Relaxed structures from a DFT study of CH3N(CH3)CH2CHN(C)CH3 adsorbed on Al/Co-terminated CoAl(110)

They can include metastable forms and reference structures, such as a clean host or a free molecule. Learned potentials proposed many of the starting structures, and made any amorphous part.

A slab (Al32C6Co32H12N2), relaxed in rev-vdW-DF2 with the first 32 atoms held:
84
Lattice="9.8332 0 0 -3.2777 9.2708 0 0 0 25" pbc="T T F"
Al 0 0 6
Co 2.458 0 6
Al 4.917 0 6
Co 7.375 0 6
Co -0.819 2.318 6
Al 1.639 2.318 6
Co 4.097 2.318 6
Al 6.555 2.318 6
Al -1.639 4.635 6
Co 0.819 4.635 6
Al 3.278 4.635 6
Co 5.736 4.635 6
Co -2.458 6.953 6
Al 0 6.953 6
Co 2.458 6.953 6
Al 4.917 6.953 6
Co 0.819 1.159 8.007
Al 3.278 1.159 8.007
Co 5.736 1.159 8.007
Al 8.194 1.159 8.007
Al 0 3.477 8.007
Co 2.458 3.477 8.007
Al 4.917 3.477 8.007
Co 7.375 3.477 8.007
Co -0.819 5.794 8.007
Al 1.639 5.794 8.007
Co 4.097 5.794 8.007
Al 6.555 5.794 8.007
Al -1.639 8.112 8.007
Co 0.819 8.112 8.007
Al 3.278 8.112 8.007
Co 5.736 8.112 8.007
Al 0.002 0.007 10.006
Co 2.446 0.002 9.992
Al 4.909 0.003 10.01
Co -0.815 2.307 9.987
Co 4.075 2.335 10.005
Al 6.559 2.311 10.005
Al -1.632 4.631 10.005
Co 0.844 4.626 10.001
Co 5.722 4.645 10.003
Co 2.484 6.944 10.011
Al 4.913 6.944 10.007
Al -0.003 6.957 10.007
Co 7.361 6.969 10.002
Co 4.108 9.257 10.005
Al 1.642 2.325 10.062
Al 3.274 4.63 10.077
Co 5.72 1.177 11.928
Co 7.379 3.456 11.933
Co -0.791 5.792 11.927
Co 0.795 8.11 11.939
Co 0.784 1.119 11.954
Al -0.028 3.469 12.044
Co 5.692 8.055 12.011
Al 3.269 1.133 12.065
Al 8.16 1.147 12.135
Al 4.961 3.466 12.055
Al 1.621 5.836 12.057
Al 6.655 5.75 12.059
Al -1.646 8.084 12.149
Al 3.197 8.171 12.105
Co 2.456 3.499 12.184
Co 4.141 5.802 12.186
C 4.933 7.14 13.324
C 4.22 5.316 14.19
N 2.428 3.6 14.428
H 5.021 4.598 14.452
N 4.711 6.652 14.548
H 4.312 2.593 14.649
H 2.142 5.685 14.641
H 0.688 2.429 14.731
H 0.397 4.194 14.651
H 2.873 1.563 14.797
C 2.921 4.936 14.864
C 3.287 2.552 15.038
C 1.079 3.415 15.019
C 5.459 6.994 15.748
H 5.771 8.044 15.667
H 6.359 6.359 15.84
H 3.039 4.908 15.972
H 3.306 2.676 16.139
H 1.137 3.479 16.123
H 4.83 6.863 16.64

A slab (Al32C6Co32H12N2), relaxed in rev-vdW-DF2 with the first 32 atoms held:
84
Lattice="9.8332 0 0 -3.2777 9.2708 0 0 0 25" pbc="T T F"
Al 0 0 6
Co 2.458 0 6
Al 4.917 0 6
Co 7.375 0 6
Co -0.819 2.318 6
Al 1.639 2.318 6
Co 4.097 2.318 6
Al 6.555 2.318 6
Al -1.639 4.635 6
Co 0.819 4.635 6
Al 3.278 4.635 6
Co 5.736 4.635 6
Co -2.458 6.953 6
Al 0 6.953 6
Co 2.458 6.953 6
Al 4.917 6.953 6
Co 0.819 1.159 8.007
Al 3.278 1.159 8.007
Co 5.736 1.159 8.007
Al 8.194 1.159 8.007
Al 0 3.477 8.007
Co 2.458 3.477 8.007
Al 4.917 3.477 8.007
Co 7.375 3.477 8.007
Co -0.819 5.794 8.007
Al 1.639 5.794 8.007
Co 4.097 5.794 8.007
Al 6.555 5.794 8.007
Al -1.639 8.112 8.007
Co 0.819 8.112 8.007
Al 3.278 8.112 8.007
Co 5.736 8.112 8.007
Al 0.007 0.018 10.006
Co 2.444 0.008 10.009
Al 4.924 -0.001 10.006
Co -0.796 2.319 10.041
Al 1.632 2.317 10.049
Co 4.089 2.318 9.988
Al 6.548 2.321 10.009
Al -1.641 4.638 10.005
Co 0.814 4.613 10.016
Al 3.276 4.638 10.015
Co 5.731 4.641 9.995
Al 0.011 6.944 10.004
Al 4.91 6.942 10.015
Co 2.468 6.955 9.997
Co 7.355 6.969 9.995
Co 4.114 9.259 10.007
Co 5.721 1.153 11.935
Co 2.465 3.494 11.936
Co 7.377 3.499 11.92
Co -0.814 5.767 11.914
Co 0.841 8.119 11.931
Co 4.1 5.793 11.954
Co 5.786 8.182 12.002
Al 3.302 1.147 12.077
Al 8.125 1.208 12.07
Al 4.927 3.474 12.134
Al 1.638 5.805 12.098
Al 6.568 5.806 12.121
Al -1.561 8.037 12.06
Al 3.287 8.124 12.142
Co 0.824 1.151 12.203
Al -0.026 3.494 12.42
C 6.486 9.126 13.324
C 1.287 1.282 14.224
H 2.298 0.882 14.443
N 0.317 0.228 14.545
N 0.023 3.456 14.629
H 8.408 1.907 14.819
H 2.084 3.153 14.793
H 7.755 3.562 14.815
H -0.573 5.47 14.848
H 1.191 5.211 14.858
C 1.164 2.581 14.998
C 8.582 2.931 15.169
C 0.23 4.804 15.2
H 6.035 7.937 15.624
C -3.022 8.702 15.758
H -2.052 8.207 15.947
H 1.119 2.392 16.094
H 8.613 2.937 16.276
H 0.224 4.757 16.305
H 0.004 0.063 16.624

A slab (Al32C6Co32H12N2), relaxed in rev-vdW-DF2 with the first 32 atoms held:
84
Lattice="9.8332 0 0 -3.2777 9.2708 0 0 0 25" pbc="T T F"
Al 0 0 6
Co 2.458 0 6
Al 4.917 0 6
Co 7.375 0 6
Co -0.819 2.318 6
Al 1.639 2.318 6
Co 4.097 2.318 6
Al 6.555 2.318 6
Al -1.639 4.635 6
Co 0.819 4.635 6
Al 3.278 4.635 6
Co 5.736 4.635 6
Co -2.458 6.953 6
Al 0 6.953 6
Co 2.458 6.953 6
Al 4.917 6.953 6
Co 0.819 1.159 8.007
Al 3.278 1.159 8.007
Co 5.736 1.159 8.007
Al 8.194 1.159 8.007
Al 0 3.477 8.007
Co 2.458 3.477 8.007
Al 4.917 3.477 8.007
Co 7.375 3.477 8.007
Co -0.819 5.794 8.007
Al 1.639 5.794 8.007
Co 4.097 5.794 8.007
Al 6.555 5.794 8.007
Al -1.639 8.112 8.007
Co 0.819 8.112 8.007
Al 3.278 8.112 8.007
Co 5.736 8.112 8.007
Co 2.445 0.02 10
Al 4.927 0.001 10.003
Co -0.796 2.298 10.002
Co 4.082 2.346 10.008
Al 6.565 2.308 10.009
Co 0.825 4.628 10
Al 3.269 4.632 10.014
Co 5.717 4.635 10.01
Al 8.181 4.637 10.003
Co 2.483 6.948 10
Al -0.011 6.962 9.999
Al 4.921 6.951 10.019
Co 7.36 6.957 9.988
Co 4.11 9.258 9.999
Al 0.009 0.004 10.069
Al 1.634 2.313 10.064
Co 5.753 1.134 11.933
Co 7.392 3.465 11.928
Co -0.847 5.798 11.924
Co 0.808 8.14 11.918
Al 3.335 1.172 12.033
Al -0.045 3.508 12.034
Al 1.56 5.886 12.026
Co 5.712 8.062 11.965
Al 8.192 1.148 12.089
Al 5.001 3.408 12.114
Co 4.043 5.709 12.05
Al 6.554 5.758 12.132
Al -1.639 8.087 12.06
Co 0.884 1.175 12.177
Co 2.417 3.543 12.159
Al 3.26 8.092 12.159
C 3.509 4.572 13.331
C 1.707 3.746 14.11
H 1.036 4.631 14.195
N 1.162 1.248 14.42
H 3.277 1.461 14.568
N 3.027 4.251 14.552
H -0.586 9.041 14.611
H 8.962 0.762 14.802
H -0.1 2.871 14.763
H -3.038 8.641 14.771
C 2.478 0.798 14.935
C 0.976 2.654 14.872
C 0.13 0.416 15.089
H 2.512 6.008 15.622
C 3.179 5.13 15.709
H 4.22 5.475 15.747
H 2.477 0.842 16.042
H 1.211 2.705 15.959
H 0.239 0.482 16.19
H 2.94 4.579 16.629
